Relaxed structures from a DFT study of Ga in place of Al at the 180° domain wall on (21-30) in wurtzite AlN

They can include metastable forms and reference structures, such as a clean host or a free molecule. Learned potentials proposed many of the starting structures, and made any amorphous part.

The defect with the wall at one place (Al107GaN108), relaxed in r2SCAN+rVV10:
216
Lattice="9.9454 0 0 0 8.2116 0 -0.0002 2.931 27.5021" pbc="T T T"
N 2.641 0.24 0.373
N 7.614 0.24 0.373
Al 4.556 0.252 0.379
Al 9.528 0.252 0.379
N 0.154 1.984 0.713
Al 2.069 1.971 0.716
N 5.127 1.984 0.714
Al 7.042 1.971 0.716
N 2.637 5.526 1.395
Al 4.557 5.529 1.404
N 7.61 5.526 1.396
Al 9.53 5.529 1.404
N 0.168 7.279 1.709
Al 2.054 7.272 1.7
N 5.14 7.279 1.709
Al 7.027 7.272 1.701
N 2.651 2.589 2.387
Al 4.542 2.588 2.383
N 7.624 2.589 2.388
Al 9.515 2.588 2.383
N 0.166 4.341 2.727
Al 2.057 4.346 2.721
N 5.138 4.341 2.728
Al 7.03 4.346 2.721
N 2.647 7.866 3.399
Al 4.544 7.868 3.404
N 7.62 7.866 3.399
Al 9.517 7.868 3.404
N 0.161 1.414 3.74
Al 2.059 1.412 3.741
N 5.134 1.414 3.74
Al 7.032 1.412 3.742
N 2.648 4.93 4.418
Al 4.545 4.93 4.421
N 7.621 4.93 4.418
Al 9.517 4.93 4.42
N 0.162 6.69 4.752
Al 2.061 6.691 4.752
N 5.134 6.69 4.753
Al 7.033 6.691 4.752
N 2.648 1.999 5.433
Al 4.546 1.998 5.434
N 7.621 1.999 5.434
Al 9.519 1.998 5.433
N 0.162 3.757 5.771
Al 2.06 3.758 5.771
N 5.135 3.758 5.774
Al 7.032 3.758 5.772
N 2.649 7.277 6.446
Al 4.546 7.276 6.448
N 7.621 7.277 6.447
Al 9.519 7.276 6.447
N 0.162 0.824 6.785
Al 2.06 0.824 6.786
N 5.135 0.824 6.787
Al 7.033 0.824 6.787
N 2.649 4.344 7.465
Al 4.548 4.344 7.468
N 7.621 4.344 7.467
Al 9.52 4.344 7.464
N 0.162 6.104 7.8
Al 2.059 6.104 7.798
N 5.135 6.105 7.802
Al 7.031 6.105 7.799
N 2.649 1.408 8.479
Al 4.547 1.411 8.48
N 7.622 1.409 8.48
Al 9.52 1.411 8.477
N 0.162 3.17 8.815
Al 2.059 3.167 8.814
N 5.136 3.169 8.821
Al 7.032 3.167 8.817
N 2.653 6.692 9.491
Al 4.545 6.689 9.5
N 7.626 6.694 9.493
Al 9.517 6.687 9.496
N 0.166 8.441 9.828
Al 2.057 8.445 9.836
N 5.14 8.445 9.833
Al 7.03 8.447 9.838
N 2.66 3.757 10.506
Al 4.544 3.763 10.52
N 7.628 3.757 10.513
Al 9.514 3.767 10.51
N 0.153 5.51 10.825
Al 2.074 5.504 10.817
N 5.124 5.51 10.826
Al 7.044 5.508 10.819
N 2.646 9.046 11.504
Al 4.559 9.063 11.506
N 7.613 9.052 11.509
Al 9.528 9.057 11.499
N 0.173 2.571 11.806
Al 2.082 2.569 11.835
N 5.129 2.583 11.849
Al 7.043 2.573 11.846
Al 0.257 6.126 12.6
N 2.17 6.104 12.598
Al 5.228 6.12 12.604
N 7.139 6.109 12.598
Al 2.742 7.837 12.941
Al 7.713 7.838 12.944
N 4.656 7.85 12.942
N 9.63 7.856 12.94
Ga 0.24 3.183 13.639
N 2.232 3.173 13.609
Al 5.219 3.182 13.632
N 7.143 3.18 13.627
Al 2.765 4.929 13.927
N 4.65 4.937 13.939
Al 7.715 4.931 13.932
N 9.596 4.978 13.947
Al 0.268 8.443 14.616
Al 5.24 8.448 14.613
N 7.128 8.449 14.618
N 2.159 8.452 14.615
Al 2.762 1.994 14.952
N 4.652 1.991 14.962
Al 7.71 1.996 14.957
N 9.597 1.963 14.995
Al 0.267 5.525 15.642
N 2.163 5.516 15.626
Al 5.238 5.522 15.637
N 7.131 5.519 15.634
Al 2.75 7.275 15.971
N 4.646 7.279 15.973
Al 7.723 7.276 15.974
N 9.62 7.278 15.978
N 2.162 2.581 16.646
Al 0.266 2.58 16.663
Al 5.237 2.583 16.656
N 7.131 2.583 16.655
Al 2.749 4.343 16.982
N 4.646 4.343 16.986
Al 7.721 4.343 16.985
N 9.621 4.342 16.986
Al 0.263 7.864 17.669
N 2.161 7.862 17.664
Al 5.236 7.863 17.665
N 7.134 7.864 17.666
Al 2.749 9.622 18.004
N 4.646 9.622 18.007
Al 7.722 9.623 18.007
N 9.62 9.621 18.013
Al 0.263 4.929 18.681
N 2.161 4.929 18.677
Al 5.236 4.93 18.68
N 7.134 4.93 18.68
Al 2.75 6.689 19.018
N 4.648 6.689 19.019
Al 7.722 6.689 19.019
N 9.62 6.689 19.021
Al 0.264 10.208 19.703
N 2.161 10.208 19.698
Al 5.236 10.208 19.699
N 7.133 10.208 19.7
Al 2.75 3.757 20.033
N 4.648 3.757 20.034
Al 7.722 3.757 20.034
N 9.62 3.757 20.035
Al 0.264 7.275 20.713
N 2.162 7.276 20.712
Al 5.236 7.276 20.712
N 7.134 7.276 20.713
Al 2.75 9.035 21.051
N 4.648 9.035 21.053
Al 7.723 9.035 21.053
N 9.621 9.034 21.055
Al 0.264 4.343 21.728
N 2.162 4.343 21.726
Al 5.236 4.343 21.727
N 7.134 4.343 21.727
Al 2.75 6.102 22.066
N 4.648 6.102 22.066
Al 7.723 6.102 22.066
N 9.621 6.102 22.067
Al 0.263 9.621 22.748
N 2.162 9.622 22.746
Al 5.236 9.621 22.747
N 7.135 9.622 22.747
Al 2.752 3.171 23.078
N 4.648 3.171 23.081
Al 7.724 3.171 23.079
N 9.621 3.171 23.081
Al 0.264 6.689 23.758
N 2.162 6.686 23.759
Al 5.237 6.689 23.758
N 7.135 6.686 23.759
Al 2.753 8.444 24.095
N 4.649 8.446 24.1
Al 7.725 8.444 24.096
N 9.622 8.446 24.101
Al 0.266 3.755 24.778
N 2.158 3.76 24.771
Al 5.239 3.755 24.778
N 7.131 3.76 24.772
Al 2.754 5.513 25.116
N 4.645 5.511 25.112
Al 7.727 5.513 25.116
N 9.618 5.511 25.112
Al 0.269 9.04 25.799
N 2.156 9.034 25.79
Al 5.242 9.04 25.799
N 7.128 9.034 25.79
Al 2.739 10.783 26.095
N 4.659 10.786 26.103
Al 7.711 10.783 26.096
N 9.632 10.786 26.104
Al 0.254 6.13 26.783
N 2.17 6.117 26.785
Al 5.227 6.13 26.783
N 7.142 6.117 26.786
Al 2.741 7.849 27.12
Al 7.713 7.849 27.12
N 4.655 7.861 27.126
N 9.628 7.861 27.126

The defect with the wall at one place (Al107GaN108), relaxed in r2SCAN+rVV10:
216
Lattice="9.9454 0 0 0 8.2116 0 -0.0002 2.931 27.5021" pbc="T T T"
N 2.641 0.24 0.373
N 7.614 0.24 0.373
Al 4.556 0.252 0.379
Al 9.528 0.252 0.379
N 0.154 1.984 0.713
Al 2.069 1.971 0.716
N 5.127 1.984 0.714
Al 7.042 1.971 0.716
N 2.637 5.527 1.395
Al 4.558 5.529 1.403
N 7.61 5.527 1.395
Al 9.53 5.529 1.403
N 0.168 7.279 1.709
Al 2.054 7.272 1.701
N 5.14 7.279 1.71
Al 7.027 7.272 1.701
N 2.651 2.589 2.388
Al 4.542 2.588 2.383
N 7.624 2.589 2.388
Al 9.515 2.588 2.383
N 0.166 4.341 2.726
Al 2.057 4.346 2.72
N 5.138 4.341 2.727
Al 7.03 4.346 2.721
N 2.647 7.866 3.399
Al 4.544 7.868 3.404
N 7.62 7.866 3.399
Al 9.516 7.868 3.404
N 0.161 1.414 3.74
Al 2.059 1.412 3.741
N 5.134 1.414 3.74
Al 7.032 1.412 3.742
N 2.648 4.93 4.417
Al 4.545 4.931 4.42
N 7.62 4.93 4.417
Al 9.517 4.931 4.419
N 0.161 6.691 4.753
Al 2.061 6.691 4.753
N 5.134 6.691 4.754
Al 7.033 6.691 4.753
N 2.648 1.999 5.433
Al 4.546 1.999 5.434
N 7.621 1.999 5.434
Al 9.519 1.998 5.433
N 0.162 3.758 5.769
Al 2.06 3.758 5.77
N 5.135 3.758 5.771
Al 7.032 3.759 5.771
N 2.648 7.277 6.447
Al 4.546 7.278 6.448
N 7.621 7.278 6.447
Al 9.519 7.277 6.447
N 0.162 0.825 6.787
Al 2.06 0.825 6.787
N 5.134 0.825 6.788
Al 7.032 0.825 6.788
N 2.649 4.345 7.462
Al 4.546 4.344 7.465
N 7.621 4.345 7.463
Al 9.518 4.344 7.46
N 0.162 6.102 7.8
Al 2.06 6.103 7.801
N 5.134 6.104 7.802
Al 7.032 6.104 7.802
N 2.648 1.412 8.481
Al 4.548 1.411 8.483
N 7.622 1.412 8.482
Al 9.521 1.411 8.481
N 0.162 3.173 8.812
Al 2.059 3.173 8.813
N 5.136 3.172 8.818
Al 7.032 3.172 8.816
N 2.648 6.687 9.495
Al 4.545 6.691 9.494
N 7.621 6.688 9.495
Al 9.519 6.689 9.491
N 0.161 8.444 9.832
Al 2.058 8.444 9.831
N 5.135 8.448 9.837
Al 7.031 8.447 9.832
N 2.657 3.763 10.504
Al 4.546 3.758 10.515
N 7.625 3.763 10.51
Al 9.516 3.761 10.505
N 5.138 5.515 10.848
N 0.165 5.514 10.851
Al 2.058 5.514 10.855
Al 7.027 5.516 10.852
N 2.659 9.03 11.524
Al 4.543 9.042 11.536
N 7.627 9.037 11.529
Al 9.513 9.035 11.529
N 0.169 2.563 11.798
Al 2.084 2.571 11.827
N 5.125 2.577 11.842
Al 7.044 2.576 11.837
N 2.643 6.118 12.525
Al 4.559 6.134 12.521
N 7.606 6.122 12.522
Al 9.521 6.141 12.517
N 0.155 7.867 12.864
Al 2.071 7.851 12.858
N 5.126 7.865 12.866
Al 7.039 7.854 12.861
Ga 0.24 3.182 13.628
N 2.227 3.166 13.603
Al 5.222 3.184 13.623
N 7.14 3.173 13.62
Al 2.752 4.906 13.959
N 4.666 4.922 13.957
Al 7.7 4.911 13.961
N 9.612 4.959 13.97
N 2.173 8.456 14.639
Al 5.224 8.457 14.649
N 7.141 8.453 14.641
Al 0.253 8.449 14.651
Al 2.765 1.987 14.947
N 4.65 1.996 14.959
Al 7.714 1.989 14.952
N 9.595 1.967 14.993
Al 0.27 5.522 15.639
N 2.16 5.518 15.631
Al 5.24 5.52 15.632
N 7.128 5.522 15.638
Al 2.752 7.276 15.967
N 4.642 7.273 15.976
Al 7.725 7.277 15.97
N 9.617 7.271 15.981
N 2.163 2.583 16.643
Al 0.267 2.584 16.663
Al 5.238 2.587 16.655
N 7.132 2.586 16.652
Al 2.751 4.342 16.987
N 4.647 4.346 16.988
Al 7.723 4.343 16.989
N 9.622 4.343 16.989
Al 0.265 7.862 17.672
N 2.162 7.86 17.665
Al 5.237 7.862 17.669
N 7.134 7.862 17.666
Al 2.749 9.621 18.001
N 4.647 9.621 18.003
Al 7.721 9.622 18.003
N 9.621 9.62 18.01
Al 0.264 4.929 18.683
N 2.162 4.929 18.68
Al 5.237 4.93 18.681
N 7.135 4.93 18.681
Al 2.75 6.689 19.019
N 4.648 6.689 19.021
Al 7.723 6.69 19.02
N 9.62 6.688 19.022
Al 0.264 10.208 19.701
N 2.162 10.208 19.696
Al 5.236 10.208 19.697
N 7.134 10.208 19.698
Al 2.751 3.756 20.033
N 4.648 3.756 20.034
Al 7.723 3.756 20.034
N 9.621 3.756 20.036
Al 0.264 7.275 20.715
N 2.162 7.275 20.713
Al 5.237 7.276 20.713
N 7.135 7.276 20.714
Al 2.751 9.035 21.051
N 4.648 9.035 21.052
Al 7.723 9.035 21.052
N 9.621 9.034 21.054
Al 0.264 4.342 21.728
N 2.162 4.343 21.726
Al 5.237 4.342 21.727
N 7.134 4.343 21.727
Al 2.751 6.102 22.066
N 4.648 6.101 22.066
Al 7.723 6.102 22.067
N 9.621 6.101 22.067
Al 0.263 9.621 22.748
N 2.163 9.622 22.745
Al 5.236 9.621 22.747
N 7.135 9.622 22.746
Al 2.752 3.17 23.078
N 4.649 3.171 23.081
Al 7.725 3.17 23.079
N 9.621 3.171 23.082
Al 0.265 6.689 23.759
N 2.163 6.686 23.759
Al 5.237 6.689 23.758
N 7.135 6.686 23.76
Al 2.753 8.444 24.095
N 4.649 8.446 24.1
Al 7.725 8.444 24.095
N 9.622 8.446 24.101
Al 0.267 3.755 24.779
N 2.158 3.76 24.772
Al 5.239 3.755 24.778
N 7.131 3.76 24.772
Al 2.755 5.513 25.116
N 4.645 5.511 25.112
Al 7.727 5.513 25.117
N 9.618 5.511 25.112
Al 0.269 9.04 25.799
N 2.156 9.034 25.789
Al 5.242 9.04 25.798
N 7.129 9.034 25.79
Al 2.739 10.783 26.096
N 4.659 10.786 26.104
Al 7.711 10.783 26.096
N 9.632 10.786 26.104
Al 0.255 6.13 26.783
N 2.17 6.117 26.786
Al 5.227 6.13 26.783
N 7.142 6.117 26.786
Al 2.741 7.849 27.12
Al 7.713 7.849 27.12
N 4.655 7.861 27.126
N 9.628 7.861 27.126

The defect with the wall at one place (Al107GaN108), relaxed in r2SCAN+rVV10:
216
Lattice="9.9454 0 0 0 8.2116 0 -0.0002 2.931 27.5021" pbc="T T T"
N 2.646 0.24 0.375
N 7.618 0.24 0.375
Al 4.56 0.252 0.381
Al 9.533 0.252 0.381
N 0.158 1.984 0.715
Al 2.074 1.971 0.717
N 5.131 1.984 0.715
Al 7.046 1.971 0.718
N 2.642 5.526 1.397
Al 4.562 5.529 1.405
N 7.614 5.526 1.397
Al 9.534 5.529 1.405
N 0.172 7.279 1.711
Al 2.059 7.272 1.702
N 5.145 7.279 1.712
Al 7.031 7.272 1.703
N 2.656 2.589 2.389
Al 4.546 2.588 2.384
N 7.628 2.589 2.389
Al 9.519 2.588 2.384
N 0.17 4.341 2.728
Al 2.061 4.346 2.722
N 5.143 4.341 2.729
Al 7.034 4.346 2.722
N 2.651 7.866 3.401
Al 4.548 7.868 3.406
N 7.624 7.866 3.401
Al 9.52 7.868 3.406
N 0.165 1.414 3.741
Al 2.063 1.412 3.742
N 5.138 1.414 3.742
Al 7.036 1.412 3.743
N 2.652 4.93 4.419
Al 4.549 4.93 4.422
N 7.625 4.93 4.42
Al 9.521 4.93 4.421
N 0.165 6.69 4.755
Al 2.065 6.691 4.754
N 5.138 6.69 4.756
Al 7.037 6.691 4.755
N 2.652 1.999 5.434
Al 4.55 1.999 5.435
N 7.625 1.999 5.435
Al 9.522 1.998 5.434
N 0.166 3.758 5.771
Al 2.064 3.759 5.772
N 5.139 3.758 5.774
Al 7.036 3.758 5.773
N 2.652 7.277 6.449
N 7.625 7.277 6.45
Al 9.523 7.277 6.449
Al 4.55 7.277 6.45
N 0.166 0.824 6.786
Al 2.064 0.825 6.787
N 5.138 0.825 6.788
Al 7.036 0.825 6.788
N 2.653 4.345 7.465
Al 4.55 4.345 7.466
N 7.625 4.344 7.467
Al 9.522 4.345 7.462
N 0.166 6.103 7.803
Al 2.064 6.104 7.804
N 5.138 6.104 7.805
Al 7.036 6.104 7.805
N 2.652 1.412 8.48
Al 4.55 1.411 8.481
N 7.625 1.411 8.481
Al 9.523 1.41 8.479
N 0.166 3.171 8.813
Al 2.064 3.172 8.818
N 5.14 3.171 8.819
Al 7.037 3.17 8.82
N 2.652 6.69 9.498
Al 4.551 6.69 9.5
N 7.625 6.689 9.5
Al 9.524 6.688 9.497
N 0.166 8.447 9.83
Al 7.035 8.449 9.833
Al 2.063 8.45 9.832
N 5.139 8.45 9.835
N 2.655 3.759 10.509
Al 4.55 3.76 10.51
N 7.624 3.753 10.516
Al 9.521 3.761 10.502
Al 2.062 5.514 10.85
N 0.164 5.516 10.854
N 5.139 5.517 10.855
Al 7.034 5.512 10.851
N 2.659 9.037 11.524
Al 4.548 9.033 11.532
N 7.628 9.038 11.528
Al 9.519 9.029 11.525
N 0.189 2.566 11.82
Al 2.074 2.582 11.865
N 5.134 2.58 11.863
Al 7.023 2.578 11.87
N 2.66 6.107 12.542
N 7.629 6.1 12.548
Al 9.515 6.118 12.549
Al 4.545 6.112 12.553
N 0.154 7.861 12.859
Al 2.076 7.855 12.851
N 5.128 7.857 12.86
Al 7.047 7.852 12.855
N 2.645 3.188 13.541
Al 4.563 3.199 13.541
Ga 9.547 3.2 13.534
N 7.56 3.175 13.555
Al 2.087 4.925 13.881
N 5.121 4.936 13.886
Al 7.035 4.92 13.881
N 0.176 4.974 13.89
N 7.142 8.443 14.637
Al 0.258 8.451 14.643
N 2.172 8.45 14.634
Al 5.229 8.462 14.641
Al 2.744 1.972 14.976
N 4.659 1.983 14.976
Al 7.706 1.964 14.985
N 9.615 1.953 15.012
Al 0.265 5.531 15.677
N 2.185 5.527 15.663
Al 5.225 5.529 15.669
N 7.146 5.523 15.659
Al 2.761 7.274 15.966
N 4.646 7.28 15.975
Al 7.732 7.268 15.966
N 9.619 7.275 15.98
Al 5.243 2.586 16.648
Al 0.272 2.585 16.658
N 2.163 2.588 16.651
N 7.131 2.587 16.657
Al 2.759 4.344 16.988
N 4.649 4.34 16.993
Al 7.728 4.343 16.984
N 9.621 4.339 16.992
Al 0.27 7.868 17.672
N 2.167 7.866 17.665
Al 5.244 7.867 17.67
N 7.14 7.864 17.665
Al 2.755 9.623 18.007
N 4.652 9.625 18.006
Al 7.727 9.622 18.009
N 9.625 9.624 18.013
Al 0.269 4.929 18.687
N 2.166 4.929 18.683
Al 5.244 4.929 18.686
N 7.14 4.929 18.683
Al 2.754 6.69 19.018
N 4.653 6.689 19.019
Al 7.727 6.689 19.018
N 9.626 6.689 19.021
Al 0.269 10.209 19.703
N 2.167 10.21 19.7
Al 5.241 10.209 19.7
N 7.139 10.209 19.701
Al 2.755 3.757 20.037
N 4.653 3.757 20.037
Al 7.728 3.757 20.036
N 9.625 3.756 20.038
Al 0.269 7.276 20.715
N 2.167 7.276 20.713
Al 5.242 7.276 20.713
N 7.139 7.276 20.713
Al 2.755 9.035 21.053
N 4.653 9.035 21.054
Al 7.728 9.035 21.054
N 9.626 9.034 21.056
Al 0.269 4.343 21.731
N 2.167 4.343 21.73
Al 5.242 4.343 21.73
N 7.139 4.343 21.729
Al 2.755 6.103 22.067
N 4.653 6.102 22.067
Al 7.728 6.102 22.067
N 9.626 6.102 22.068
Al 0.268 9.621 22.75
N 2.167 9.622 22.747
Al 5.241 9.621 22.748
N 7.14 9.622 22.748
Al 2.757 3.171 23.081
N 4.653 3.171 23.083
Al 7.729 3.17 23.081
N 9.626 3.171 23.084
Al 0.269 6.689 23.76
N 2.167 6.686 23.76
Al 5.242 6.689 23.759
N 7.14 6.686 23.761
Al 2.757 8.444 24.097
N 4.654 8.447 24.102
Al 7.73 8.444 24.097
N 9.627 8.446 24.103
Al 0.271 3.755 24.781
N 2.163 3.76 24.774
Al 5.244 3.755 24.78
N 7.135 3.76 24.774
Al 2.759 5.513 25.118
N 4.65 5.511 25.113
Al 7.732 5.513 25.118
N 9.622 5.511 25.113
Al 0.274 9.04 25.8
N 2.16 9.034 25.791
Al 5.247 9.04 25.8
N 7.133 9.034 25.792
Al 2.744 10.783 26.097
N 4.664 10.786 26.105
Al 7.716 10.783 26.098
N 9.636 10.786 26.106
Al 0.259 6.13 26.785
N 2.174 6.117 26.787
Al 5.232 6.13 26.785
N 7.147 6.117 26.787
Al 2.745 7.849 27.122
Al 7.718 7.849 27.122
N 4.66 7.861 27.127
N 9.632 7.861 27.127

The defect with the wall at one place (Al107GaN108), relaxed in r2SCAN+rVV10:
216
Lattice="9.9454 0 0 0 8.2116 0 -0.0002 2.931 27.5021" pbc="T T T"
N 2.645 0.24 0.375
N 7.618 0.24 0.375
Al 4.56 0.252 0.381
Al 9.532 0.252 0.381
N 0.158 1.984 0.715
Al 2.073 1.971 0.718
N 5.131 1.984 0.715
Al 7.046 1.971 0.718
N 2.641 5.526 1.397
Al 4.561 5.529 1.406
N 7.614 5.526 1.397
Al 9.534 5.529 1.405
N 0.172 7.279 1.711
Al 2.058 7.272 1.702
N 5.144 7.279 1.711
Al 7.031 7.272 1.702
N 2.655 2.589 2.389
Al 4.546 2.588 2.385
N 7.628 2.589 2.389
Al 9.518 2.588 2.384
N 0.169 4.341 2.728
Al 2.061 4.346 2.722
N 5.142 4.341 2.729
Al 7.033 4.346 2.723
N 2.651 7.866 3.401
Al 4.547 7.868 3.406
N 7.623 7.866 3.401
Al 9.52 7.868 3.405
N 0.165 1.414 3.741
Al 2.062 1.412 3.743
N 5.137 1.414 3.742
Al 7.035 1.412 3.743
N 2.651 4.93 4.419
Al 4.548 4.93 4.423
N 7.624 4.93 4.42
Al 9.52 4.93 4.421
N 0.164 6.69 4.754
Al 2.064 6.691 4.754
N 5.137 6.69 4.755
Al 7.036 6.691 4.754
N 2.651 1.999 5.435
Al 4.549 1.998 5.435
N 7.624 1.999 5.435
Al 9.521 1.998 5.434
N 0.165 3.757 5.772
Al 2.063 3.758 5.773
N 5.137 3.757 5.774
Al 7.035 3.758 5.773
N 2.651 7.277 6.449
Al 4.548 7.277 6.45
N 7.623 7.277 6.449
Al 9.521 7.277 6.448
N 0.165 0.824 6.787
Al 2.062 0.825 6.788
N 5.137 0.825 6.789
Al 7.035 0.825 6.788
N 2.651 4.344 7.466
Al 4.548 4.344 7.467
N 7.623 4.344 7.466
Al 9.521 4.344 7.463
N 0.164 6.103 7.801
Al 2.062 6.103 7.802
N 5.137 6.104 7.803
Al 7.034 6.104 7.803
N 2.65 1.412 8.482
Al 4.548 1.411 8.482
N 7.624 1.411 8.482
Al 9.522 1.411 8.48
N 0.164 3.171 8.815
Al 2.062 3.171 8.82
N 5.137 3.171 8.821
Al 7.035 3.171 8.82
N 2.65 6.69 9.495
Al 4.548 6.689 9.497
N 7.623 6.689 9.496
Al 9.521 6.688 9.493
N 0.164 8.445 9.831
Al 2.062 8.448 9.835
N 5.137 8.449 9.836
Al 7.035 8.448 9.835
N 2.652 3.76 10.513
Al 4.548 3.759 10.515
N 7.621 3.757 10.516
Al 9.521 3.759 10.507
Al 2.06 5.518 10.849
Al 7.033 5.518 10.849
N 0.162 5.518 10.851
N 5.137 5.519 10.852
N 2.652 9.03 11.529
Al 4.547 9.034 11.528
N 7.621 9.034 11.529
Al 9.519 9.031 11.521
N 0.18 2.569 11.828
Al 2.07 2.58 11.862
N 5.126 2.582 11.869
Al 7.02 2.578 11.859
N 2.655 6.109 12.541
Al 4.544 6.105 12.549
N 7.625 6.106 12.544
Al 9.517 6.11 12.545
N 0.166 7.865 12.882
Al 2.058 7.862 12.888
N 5.142 7.86 12.884
Al 7.031 7.862 12.889
N 2.653 3.169 13.564
Al 4.542 3.176 13.573
N 7.572 3.168 13.562
Ga 9.51 3.175 13.57
Al 2.083 4.925 13.872
N 5.114 4.927 13.88
Al 7.032 4.926 13.869
N 0.169 4.964 13.883
N 2.645 8.459 14.56
Al 4.558 8.474 14.558
N 7.615 8.462 14.561
Al 9.53 8.467 14.56
N 0.173 1.967 14.932
Al 2.081 1.981 14.901
N 5.12 1.995 14.906
Al 7.032 1.978 14.9
Al 0.265 5.535 15.666
N 2.18 5.519 15.657
Al 5.227 5.531 15.66
N 7.142 5.517 15.65
Al 7.716 7.247 15.996
Al 2.748 7.25 15.997
N 4.662 7.264 15.995
N 9.631 7.261 15.998
Al 0.265 2.594 16.695
N 2.185 2.593 16.68
Al 5.226 2.595 16.686
N 7.147 2.59 16.675
Al 2.764 4.34 16.985
N 4.649 4.346 16.992
Al 7.732 4.337 16.977
N 9.621 4.344 16.989
Al 0.273 7.867 17.665
N 2.164 7.868 17.669
Al 5.247 7.866 17.665
N 7.137 7.867 17.668
Al 2.76 9.623 18.006
N 4.651 9.618 18.012
Al 7.731 9.624 18.002
N 9.623 9.619 18.015
Al 0.271 4.934 18.686
N 2.168 4.933 18.681
Al 5.246 4.934 18.686
N 7.143 4.931 18.678
Al 2.756 6.69 19.023
N 4.655 6.692 19.022
Al 7.73 6.69 19.022
N 9.627 6.692 19.022
Al 0.271 10.208 19.706
N 2.168 10.208 19.702
Al 5.245 10.208 19.704
N 7.141 10.208 19.7
Al 2.756 3.758 20.034
N 4.655 3.757 20.035
Al 7.729 3.757 20.032
N 9.627 3.757 20.035
Al 0.27 7.277 20.715
N 2.168 7.277 20.715
Al 5.243 7.277 20.715
N 7.141 7.277 20.714
Al 2.757 9.036 21.055
N 4.654 9.036 21.056
Al 7.729 9.036 21.054
N 9.627 9.035 21.057
Al 0.27 4.343 21.729
N 2.168 4.343 21.728
Al 5.243 4.343 21.729
N 7.141 4.343 21.727
Al 2.756 6.102 22.068
N 4.654 6.102 22.068
Al 7.729 6.102 22.067
N 9.627 6.102 22.068
N 2.168 9.622 22.749
Al 5.242 9.622 22.75
N 7.141 9.622 22.748
Al 0.269 9.622 22.75
Al 2.757 3.171 23.08
N 4.654 3.171 23.083
Al 7.73 3.171 23.08
N 9.627 3.171 23.083
Al 0.27 6.689 23.76
N 2.168 6.687 23.761
Al 5.243 6.689 23.76
N 7.141 6.686 23.761
Al 2.758 8.445 24.098
N 4.655 8.447 24.102
Al 7.731 8.444 24.097
N 9.627 8.447 24.103
Al 0.272 3.755 24.78
N 2.163 3.76 24.773
Al 5.244 3.755 24.78
N 7.136 3.76 24.773
Al 2.76 5.513 25.118
N 4.65 5.512 25.113
Al 7.732 5.513 25.118
N 9.623 5.512 25.113
Al 0.274 9.04 25.801
N 2.161 9.034 25.792
Al 5.247 9.04 25.801
N 7.133 9.034 25.792
Al 2.744 10.783 26.097
N 4.664 10.786 26.105
Al 7.716 10.784 26.097
N 9.636 10.786 26.105
Al 0.259 6.13 26.785
N 2.174 6.117 26.788
Al 5.232 6.13 26.785
N 7.147 6.117 26.787
Al 2.745 7.849 27.122
Al 7.718 7.849 27.122
N 4.66 7.861 27.128
N 9.632 7.861 27.128
